Relaxed structures: R3m InSe(0001) on R-3m CaGa2As2(20-25)

5 cells of InSe(0001) on 1 of CaGa2As2(20-25), with [1-210] along [1-210]; the film is strained by +0.8% and −1.1% in the plane and +0.2% along its normal. The learned potential PET-MAD placed the film on the substrate, for up to three pairs of terminations. DFT then relaxed up to 6 Å on each side of the interface, with the rest of the substrate held and the rest of the film rigid, and the same atoms of each slab alone.

The interface (28 As, 14 Ca, 28 Ga, 30 In and 30 Se atoms), relaxed in r2SCAN+rVV10:
130
Lattice="3.9761 0 0 -1.9881 17.5578 0 0 0 60.48" pbc="T T F"
As 1.986 16.449 7.014
Ga -0.004 14.879 7.165
Ca 1.984 1.192 7.437
As -0.003 3.396 7.704
Ga 1.987 7.124 8.232
Ga 1.986 4.645 8.45
As -0.001 8.606 8.494
Ca 1.985 10.822 9.022
As -0.003 13.087 9.227
Ga 1.991 16.587 9.522
As 1.991 0.378 10.234
Ga 1.985 14.281 10.255
Ca 0 2.587 10.601
As 1.99 4.77 11.066
Ga 0.001 8.392 11.055
Ga 0.001 6.083 11.846
As 1.99 9.756 11.79
Ca 0 11.93 12.272
Ga 1.988 0.188 12.69
As 1.988 14.117 12.73
As 0 1.527 13.441
Ga 0 15.456 13.482
Ca 1.988 3.714 13.899
Ga 1.988 9.53 14.317
As 0 5.901 14.357
Ga 1.988 7.24 15.109
As 0 10.868 15.068
Ca 1.988 13.056 15.526
Ga 0 1.314 15.944
As 0 15.243 15.984
As 1.988 2.652 16.695
Ga 1.988 16.581 16.736
Ca 0 4.84 17.153
As 1.988 7.027 17.612
Ga 0 10.655 17.571
As 1.988 11.994 18.323
Ga 0 8.365 18.363
Ca 0 14.181 18.781
Ga 1.988 2.439 19.198
As 1.988 16.368 19.239
As 0 3.778 19.95
Ga 1.988 0.149 19.99
Ca 1.988 5.965 20.408
Ga 1.988 11.781 20.825
As 0 8.152 20.866
Ga 1.988 9.491 21.617
As 0 13.12 21.577
Ca 1.988 15.307 22.035
Ga 0 3.565 22.452
As 0 17.494 22.493
Ga 0 1.275 23.244
As 1.988 4.903 23.204
Ca -0.001 7.044 23.678
Ga -0.001 12.882 24.085
As 1.987 9.213 24.166
Ga -0.001 10.579 24.874
As 1.987 14.19 24.87
Ca -0.002 16.401 25.325
As -0.003 1.05 25.698
Ga 1.985 4.753 25.667
Ga 1.984 2.417 26.282
As -0.002 5.946 26.696
Ca 1.987 8.213 27.019
As -0.002 10.455 27.427
Ga 1.987 14.375 27.468
Ga 1.986 11.923 27.68
As -0.001 15.626 28.192
Ca -0.006 0.265 28.618
As 1.975 2.639 28.718
Ga -0.013 4.136 28.653
Se 2.008 7.732 31.26
Se 0.026 11.227 31.303
Se 2.016 14.668 31.319
Se 2.027 0.566 31.397
Se 0.008 4.237 31.374
In 0.019 6.596 32.609
In 2.013 10.041 32.595
In 0.028 13.526 32.622
In 1.993 2.927 32.652
In 2.024 16.91 32.706
In 2.029 3.005 35.401
In 0.037 6.529 35.41
In 2.026 10.031 35.396
In 0.037 13.545 35.406
In 2.026 17.058 35.454
Se 2.026 0.687 36.677
Se 0.038 4.199 36.677
Se 2.026 7.71 36.677
Se 0.038 11.222 36.677
Se 2.026 14.733 36.677
Se 0.038 1.859 39.795
Se 2.026 5.37 39.795
Se 0.038 8.882 39.795
Se 2.026 12.393 39.795
Se 0.038 15.905 39.795
In 2.025 0.671 41.069
In 0.037 4.183 41.069
In 2.025 7.694 41.069
In 0.037 11.206 41.069
In 2.025 14.717 41.069
In 2.026 0.673 43.856
In 0.038 4.184 43.856
In 2.026 7.696 43.856
In 0.038 11.207 43.856
In 2.026 14.719 43.856
Se 0.038 1.857 45.129
Se 2.026 5.369 45.129
Se 0.038 8.88 45.129
Se 2.026 12.392 45.129
Se 0.038 15.904 45.129
Se 2.026 3.029 48.247
Se 0.038 6.541 48.247
Se 2.026 10.052 48.247
Se 0.038 13.564 48.247
Se 2.026 17.075 48.247
In 0.037 1.842 49.521
In 2.025 5.353 49.521
In 0.037 8.865 49.521
In 2.025 12.376 49.521
In 0.037 15.888 49.521
In 0.046 1.85 52.314
In 2.034 5.362 52.314
In 0.046 8.873 52.314
In 2.034 12.385 52.314
In 0.046 15.896 52.314
Se 2.033 3.036 53.59
Se 0.045 6.548 53.59
Se 2.033 10.059 53.59
Se 0.045 13.571 53.59
Se 2.033 17.082 53.59

The slab of R-3m CaGa2As2(20-25) alone (28 As, 14 Ca and 28 Ga atoms), relaxed in r2SCAN+rVV10:
70
Lattice="3.9761 0 0 -1.9881 17.5578 0 0 0 35.84" pbc="T T F"
As 1.986 16.449 6.935
Ga -0.004 14.879 7.086
Ca 1.984 1.192 7.358
As -0.003 3.396 7.624
Ga 1.987 7.124 8.153
Ga 1.986 4.645 8.371
As -0.001 8.606 8.415
Ca 1.985 10.822 8.943
As -0.003 13.087 9.148
Ga 1.991 16.587 9.443
As 1.991 0.378 10.155
Ga 1.985 14.281 10.175
Ca 0 2.587 10.521
As 1.99 4.77 10.987
Ga 0.001 8.392 10.976
As 1.99 9.756 11.711
Ga 0.001 6.083 11.766
Ca 0 11.93 12.193
Ga 1.988 0.188 12.61
As 1.988 14.117 12.651
As 0 1.527 13.362
Ga 0 15.456 13.402
Ca 1.988 3.714 13.82
Ga 1.988 9.53 14.238
As 0 5.901 14.278
Ga 1.988 7.24 15.03
As 0 10.868 14.989
Ca 1.988 13.056 15.447
Ga 0 1.314 15.865
As 0 15.243 15.905
As 1.988 2.652 16.616
Ga 1.988 16.581 16.657
Ca 0 4.84 17.074
As 1.988 7.027 17.532
Ga 0 10.655 17.492
As 1.988 11.994 18.243
Ga 0 8.365 18.284
Ca 0 14.181 18.701
Ga 1.988 2.439 19.119
As 1.988 16.368 19.159
Ga 1.988 0.149 19.911
As 0 3.778 19.87
Ca 1.988 5.965 20.328
Ga 1.988 11.781 20.746
As 0 8.152 20.787
Ga 1.988 9.491 21.538
As 0 13.12 21.497
Ca 1.988 15.307 21.956
Ga 0 3.565 22.373
As 0 17.494 22.414
As 1.988 4.903 23.125
Ga 0 1.275 23.165
Ca 0 7.026 23.625
Ga 0 12.919 24.009
As 1.988 9.245 24.056
Ga 0 10.605 24.768
As 1.988 14.235 24.786
Ca 0 16.444 25.263
As 0 1.118 25.631
Ga 1.988 4.774 25.631
Ga 1.988 2.463 26.38
As 0 5.994 26.579
Ca 1.988 8.205 26.837
As 0 10.469 27.332
Ga 1.988 14.385 27.389
Ga 1.988 11.936 27.535
As 0 15.617 28.154
Ca 0 0.238 28.424
Ga 0 4.073 28.84
As 1.988 2.469 28.872

The strained slab of R3m InSe(0001) alone (30 In and 30 Se atoms), relaxed in r2SCAN+rVV10:
60
Lattice="3.9761 0 0 -1.9881 17.5578 0 0 0 35.84" pbc="T T F"
Se 2.015 0.703 6.794
Se 0.027 4.215 6.793
Se 2.014 7.727 6.793
Se 0.026 11.238 6.793
Se 2.016 14.75 6.794
In 2.014 3.029 8.07
In 0.027 6.54 8.07
In 2.014 10.052 8.07
In 0.027 13.563 8.07
In 2.015 17.076 8.069
In 2.01 3.021 10.863
In 0.022 6.532 10.862
In 2.009 10.044 10.863
In 0.022 13.555 10.863
In 2.01 17.068 10.862
Se 2.009 0.697 12.134
Se 0.021 4.209 12.134
Se 2.009 7.72 12.134
Se 0.021 11.232 12.134
Se 2.009 14.743 12.134
Se 0.021 1.869 15.252
Se 2.009 5.38 15.252
Se 0.021 8.892 15.252
Se 2.009 12.404 15.252
Se 0.021 15.915 15.252
In 2.009 0.682 16.526
In 0.021 4.193 16.526
In 2.009 7.705 16.526
In 0.021 11.216 16.526
In 2.009 14.728 16.526
In 2.01 0.683 19.313
In 0.022 4.195 19.313
In 2.01 7.706 19.313
In 0.022 11.218 19.313
In 2.01 14.729 19.313
Se 0.021 1.868 20.586
Se 2.009 5.379 20.586
Se 0.021 8.891 20.586
Se 2.009 12.402 20.586
Se 0.021 15.914 20.586
Se 2.009 3.039 23.704
Se 0.021 6.551 23.704
Se 2.009 10.063 23.704
Se 0.021 13.574 23.704
Se 2.009 17.086 23.704
In 0.021 1.852 24.978
In 2.009 5.364 24.978
In 0.021 8.875 24.978
In 2.009 12.387 24.978
In 0.021 15.898 24.978
In 0.029 1.861 27.771
In 2.017 5.372 27.771
In 0.029 8.884 27.771
In 2.017 12.395 27.771
In 0.029 15.907 27.771
Se 2.017 3.047 29.047
Se 0.029 6.558 29.047
Se 2.017 10.07 29.047
Se 0.029 13.581 29.047
Se 2.017 17.093 29.047
